Relaxed crystal structures

Ba2Ag3Hg2 (Cmcm), relaxed in r2SCAN:
{"group": "Cmcm", "cell": {"a": 4.659, "b": 21.023, "c": 8.232}, "sites": [["Ba", "4c", 0, 0.062, 0.25], ["Ba", "4c", 0, 0.8386, 0.25], ["Ag", "4c", 0, 0.2245, 0.25], ["Ag", "8f", 0, 0.4431, 0.081], ["Hg", "8f", 0, 0.3161, 0.5576]]}

Ba2Ag3In2 (Cmcm), relaxed in r2SCAN:
{"group": "Cmcm", "cell": {"a": 4.732, "b": 21.049, "c": 8.118}, "sites": [["Ba", "4c", 0, 0.0616, 0.25], ["Ba", "4c", 0, 0.85, 0.25], ["Ag", "4c", 0, 0.2273, 0.25], ["Ag", "8f", 0, 0.4412, 0.0722], ["In", "8f", 0, 0.3065, 0.5589]]}

Ba2In2Bi3 (C2/m), relaxed in r2SCAN:
{"group": "C2/m", "cell": {"a": 17.899, "b": 4.96, "c": 15.083, "beta": 126.7}, "sites": [["Ba", "4i", 0.0989, 0, 0.3361], ["Ba", "4i", 0.1448, 0, 0.0454], ["In", "4i", 0.2417, 0, 0.6897], ["In", "4i", 0.4322, 0, 0.3348], ["Bi", "4i", 0.1576, 0, 0.8131], ["Bi", "4i", 0.349, 0, 0.4589], ["Bi", "4i", 0.4459, 0, 0.8643]]}

Ba2In2Sb3 (C2/m), relaxed in r2SCAN:
{"group": "C2/m", "cell": {"a": 17.676, "b": 4.819, "c": 14.722, "beta": 125.7}, "sites": [["Ba", "4i", 0.1007, 0, 0.4629], ["Ba", "4i", 0.2378, 0, 0.8395], ["In", "4i", 0.0968, 0, 0.1651], ["In", "4i", 0.4507, 0, 0.1906], ["Sb", "4i", 0.1058, 0, 0.9554], ["Sb", "4i", 0.3471, 0, 0.6898], ["Sb", "4i", 0.4162, 0, 0.3558]]}

Ba2Ni3N2 (Aea2), relaxed in r2SCAN:
{"group": "Aea2", "cell": {"a": 7.375, "b": 10.341, "c": 7.072}, "sites": [["Ba", "8b", 0.0904, 0.1687, 0], ["Ni", "4a", 0, 0, 0.4884], ["Ni", "8b", 0.2477, 0.4255, 0.7502], ["N", "8b", 0.2292, 0.4275, 0.0007]]}

Na3Ba2Si2 (Cmmm), relaxed in r2SCAN:
{"group": "Cmmm", "cell": {"a": 4.059, "b": 26.235, "c": 4.765}, "sites": [["Na", "2a", 0, 0, 0], ["Na", "4j", 0, 0.4247, 0.5], ["Ba", "4i", 0, 0.1785, 0], ["Si", "4j", 0, 0.2756, 0.5]]}

Na3Ba2Si2 (C2/m), relaxed in r2SCAN:
{"group": "C2/m", "cell": {"a": 13.733, "b": 4.693, "c": 8.827, "beta": 115.28}, "sites": [["Ba", "4i", 0.6202, 0, 0.2486], ["Na", "4i", 0.6755, 0, 0.848], ["Na", "2c", 0, 0, 0.5], ["Si", "4i", 0.0687, 0, 0.9542]]}

Ba2In2Bi3 (Cmcm), relaxed in r2SCAN:
{"group": "Cmcm", "cell": {"a": 5.084, "b": 22.608, "c": 8.971}, "sites": [["Ba", "4c", 0, 0.0434, 0.25], ["Ba", "4c", 0, 0.8443, 0.25], ["Bi", "4c", 0, 0.2181, 0.25], ["Bi", "8f", 0, 0.4322, 0.0542], ["In", "8f", 0, 0.3057, 0.5479]]}
